Relaxed surfaces of NiCo3 (Pmma)

Miller indices refer to the conventional cell with roughly a = 4.0 Å, b = 4.9 Å, c = 4.3 Å. A slab's termination, or an adsorbate's site, needn't be the most stable one. Unless it was free, the lattice is the bulk crystal's, which may come from another functional.

A (100) slab (18 Co and 6 Ni atoms, net moment 37 μB), relaxed in r2SCAN:
24
Lattice="4.2887 0 0 0 4.9494 0 0 0 24.0054" pbc="T T F"
Ni 2.835 0 7.006
Co 0.704 1.224 7.071
Co 2.864 2.475 7.067
Co 0.704 3.725 7.071
Ni 1.46 0 8.995
Co 3.591 1.241 8.992
Co 1.411 2.475 8.997
Co 3.591 3.708 8.992
Ni 2.835 0 10.998
Co 0.699 1.235 11.009
Co 2.879 2.475 11.008
Co 0.699 3.715 11.009
Ni 1.453 0 13.007
Co 3.59 1.235 12.996
Co 1.41 2.475 12.998
Co 3.59 3.715 12.996
Ni 2.828 0 15.01
Co 0.698 1.241 15.014
Co 2.877 2.475 15.008
Co 0.698 3.708 15.014
Co 3.584 1.224 16.934
Co 1.425 2.475 16.939
Co 3.584 3.725 16.934
Ni 1.454 0 16.999

A (001) slab (18 Co and 6 Ni atoms, net moment 37.4 μB), relaxed in r2SCAN:
24
Lattice="3.9942 0 0 0 4.9494 0 0 0 25.5038" pbc="T T F"
Ni 2.996 0 7.039
Co 2.996 2.475 7.128
Co 0.999 1.238 7.748
Co 0.999 3.712 7.748
Co 2.996 1.246 9.152
Co 2.996 3.703 9.152
Ni 0.999 0 9.911
Co 0.999 2.475 9.862
Ni 2.996 0 11.295
Co 2.996 2.475 11.344
Co 0.999 1.238 12.055
Co 0.999 3.712 12.055
Co 2.996 1.238 13.448
Co 2.996 3.712 13.448
Ni 0.999 0 14.209
Co 0.999 2.475 14.16
Ni 2.996 0 15.593
Co 2.996 2.475 15.642
Co 0.999 1.246 16.352
Co 0.999 3.703 16.352
Co 2.996 1.238 17.756
Co 2.996 3.712 17.756
Co 0.999 2.475 18.376
Ni 0.999 0 18.465

A (021) slab (30 Co and 10 Ni atoms, net moment 62.2 μB), relaxed in r2SCAN:
40
Lattice="3.9942 0 0 0 9.9029 0 0 0 23.3318" pbc="T T F"
Co 0.999 1.261 7.112
Ni 0.999 3.731 7.114
Co 0.999 8.674 7.104
Co 0.999 6.179 7.152
Co 2.996 0.035 7.747
Co 2.996 2.495 7.706
Ni 2.996 4.961 7.661
Co 2.996 7.438 7.736
Co 0.999 0.007 9.173
Co 0.999 2.446 9.155
Co 0.999 4.961 9.177
Ni 0.999 7.444 9.186
Co 2.996 1.214 9.87
Co 2.996 3.721 9.861
Co 2.996 6.172 9.859
Ni 2.996 8.648 9.876
Ni 0.999 1.257 11.327
Co 0.999 3.726 11.316
Co 0.999 6.174 11.304
Co 0.999 8.679 11.33
Ni 2.996 2.458 12.005
Co 2.996 4.938 12.001
Co 2.996 7.443 12.028
Co 2.996 9.892 12.016
Co 0.999 2.501 13.462
Ni 0.999 4.97 13.455
Co 0.999 7.446 13.472
Co 0.999 9.896 13.47
Ni 2.996 6.174 14.146
Co 2.996 1.269 14.177
Co 2.996 3.708 14.159
Co 2.996 8.657 14.155
Co 0.999 1.22 15.626
Co 0.999 3.679 15.585
Co 0.999 6.18 15.596
Ni 0.999 8.656 15.67
Co 2.996 2.454 16.22
Co 2.996 4.943 16.227
Co 2.996 7.439 16.18
Ni 2.996 9.887 16.218

A (102) slab (36 Co and 12 Ni atoms, net moment 75 μB), relaxed in r2SCAN:
48
Lattice="4.9494 0 0 0 9.0668 0 0 0 23.8228" pbc="T T F"
Co 2.475 7.692 7.044
Co 1.246 3.254 7.094
Co 3.704 3.254 7.094
Ni 0 7.837 7.089
Ni 0 5.383 7.295
Co 1.24 0.861 7.364
Co 3.709 0.861 7.364
Co 2.475 5.356 7.407
Ni 0 2.218 8.938
Co 2.475 2.232 8.911
Co 1.216 6.77 8.923
Co 3.733 6.77 8.923
Co 1.226 4.35 9.189
Co 3.723 4.35 9.189
Co 2.475 8.84 9.227
Ni 0 8.88 9.216
Co 1.242 1.206 10.837
Co 3.707 1.206 10.837
Ni 0 5.743 10.829
Co 2.475 5.772 10.784
Ni 0 3.329 11.097
Co 2.475 3.315 11.123
Co 1.24 7.858 11.118
Co 3.709 7.858 11.118
Ni 0 0.19 12.726
Co 2.475 0.204 12.7
Co 1.24 4.728 12.705
Co 3.709 4.728 12.705
Co 1.242 2.313 12.986
Co 3.707 2.313 12.986
Ni 0 6.843 12.993
Co 2.475 6.814 13.038
Ni 0 3.706 14.607
Co 2.475 3.745 14.596
Co 1.226 8.236 14.634
Co 3.723 8.236 14.634
Ni 0 1.301 14.885
Co 2.475 1.287 14.912
Co 1.216 5.816 14.9
Co 3.733 5.816 14.9
Co 2.475 7.23 16.416
Co 1.24 2.658 16.458
Co 3.709 2.658 16.458
Ni 0 7.203 16.528
Co 1.246 0.265 16.729
Co 3.704 0.265 16.729
Ni 0 4.749 16.734
Co 2.475 4.894 16.779
